Relaxed structures: AlSb/In0.25Al0.75As0.25Sb0.75 on In0.25Al0.75As0.25Sb0.75(001)

Each layer is strained to the substrate's lattice, and an alloy is one quasirandom cell.

Bulk AlSb, strained in its (001) plane (AlSb), relaxed in r2SCAN+rVV10:
{"group": "I-4m2", "cell": {"a": 4.337, "c": 6.194}, "sites": [["Al", "2a", 0, 0, 0], ["Sb", "2d", 0, 0.5, 0.75]]}

Bulk In0.25Al0.75As0.25Sb0.75, strained in its (001) plane (12 Al, 4 As, 4 In and 12 Sb atoms), relaxed in r2SCAN+rVV10:
32
Lattice="8.6748 0 0 0 8.6748 0 0 0 12.2488" pbc="T T T"
In 4.451 8.649 0.838
Al 0.084 4.382 0.911
Al 4.259 4.379 0.873
In 8.539 8.646 0.907
As 2.204 4.442 2.292
Sb 6.476 4.35 2.374
Sb 2.194 8.587 2.425
As 6.452 8.666 2.545
Al 6.392 2.1 3.873
In 2.261 2.285 3.87
Al 2.285 6.387 3.871
Al 6.391 6.573 3.873
As 4.351 6.486 5.31
Sb 8.666 6.492 5.286
As 4.433 2.172 5.399
Sb 8.583 2.17 5.387
Al 4.388 4.351 6.685
Al 4.361 8.648 6.694
Al 8.638 4.363 6.853
Al 8.664 8.638 6.858
Sb 2.213 4.408 8.242
Sb 6.469 4.347 8.342
Sb 2.215 8.591 8.278
Sb 6.472 8.668 8.387
In 2.178 2.168 9.91
Al 6.495 2.213 9.918
Al 2.186 6.492 9.892
Al 6.495 6.468 9.911
Sb -0.001 6.426 11.443
Sb 4.342 6.417 11.438
Sb 4.417 2.269 11.542
Sb 8.596 2.261 11.554

A superlattice of the two layers (41 Al, 8 As, 7 In and 40 Sb atoms), relaxed in r2SCAN:
96
Lattice="8.6748 0 0 0 8.6748 0 0 0 36.9573" pbc="T T T"
Al 4.334 8.657 0.637
Al 4.382 4.342 0.671
Al 0.02 8.648 0.813
Al 8.641 4.352 0.861
Sb 2.222 4.331 2.271
Sb 6.457 4.352 2.349
Sb 2.224 8.672 2.288
Sb 6.467 8.65 2.275
Al 6.48 2.147 3.841
Al 2.202 2.17 3.838
Al 2.203 6.496 3.836
Al 6.478 6.52 3.878
Sb 0.004 2.164 5.368
Sb 4.339 2.164 5.427
Sb 0.013 6.506 5.379
Sb 4.329 6.506 5.44
Al 0.007 0 6.937
Al 0.003 4.333 6.939
Al 4.334 0.001 6.977
Al 4.338 4.332 6.978
Sb 2.161 0.001 8.511
Sb 6.517 -0.001 8.506
Sb 2.161 4.336 8.521
Sb 6.517 4.337 8.515
Al 2.166 2.16 10.068
Al 6.509 2.164 10.065
Al 2.167 6.515 10.07
Al 6.509 6.51 10.068
Sb 0.001 2.157 11.618
Sb 4.337 2.158 11.621
Sb 0 6.521 11.624
Sb 4.338 6.52 11.628
Al 0.013 4.336 13.145
Al 4.348 0.006 13.208
Al 8.663 0.006 13.197
Al 4.322 4.336 13.161
Sb 2.16 0.006 14.748
Sb 2.156 4.339 14.725
Sb 6.515 4.33 14.668
Sb 6.514 0.015 14.791
Al 2.149 2.176 16.298
Al 6.522 2.235 16.305
Al 2.15 6.507 16.291
Al 6.521 6.451 16.26
Sb 4.33 2.275 17.814
Sb 4.35 6.417 17.779
Sb 8.656 6.426 17.849
Sb 0.003 2.267 17.887
In 4.441 8.671 19.412
Al 0.094 4.366 19.533
Al 4.245 4.364 19.452
In 8.544 8.668 19.525
As 2.212 4.441 20.91
Sb 6.464 4.332 20.966
Sb 2.204 8.587 21.037
As 6.437 0.007 21.139
Al 6.385 2.101 22.494
In 2.265 2.284 22.492
Al 2.289 6.388 22.488
Al 6.384 6.571 22.462
As 4.357 6.486 23.927
Sb 8.657 6.491 23.893
As 4.432 2.173 24.03
Sb 8.581 2.171 24.007
Al 4.389 4.353 25.316
Al 4.362 8.646 25.324
Al 8.635 4.366 25.474
Al 8.659 8.635 25.479
Sb 2.209 4.411 26.874
Sb 2.21 8.589 26.907
Sb 6.47 4.348 26.978
Sb 6.473 8.667 27.02
In 2.177 2.168 28.549
Al 2.185 6.494 28.531
Al 6.495 2.211 28.559
Al 6.494 6.47 28.551
Sb 4.341 6.421 30.082
Sb 8.673 6.429 30.088
Sb 4.418 2.264 30.19
Sb 8.593 2.257 30.202
Al 0.079 4.383 31.806
Al 4.262 4.38 31.769
In 4.45 8.646 31.75
In 8.536 8.644 31.816
As 2.203 4.443 33.184
Sb 6.476 4.357 33.285
Sb 2.19 8.586 33.342
As 6.452 8.658 33.469
Al 6.393 2.104 34.787
In 2.259 2.296 34.778
Al 2.283 6.375 34.779
Al 6.393 6.566 34.816
Sb 0.01 6.476 36.231
As 4.332 6.475 36.239
As 4.43 2.181 36.309
Sb 8.583 2.184 36.306
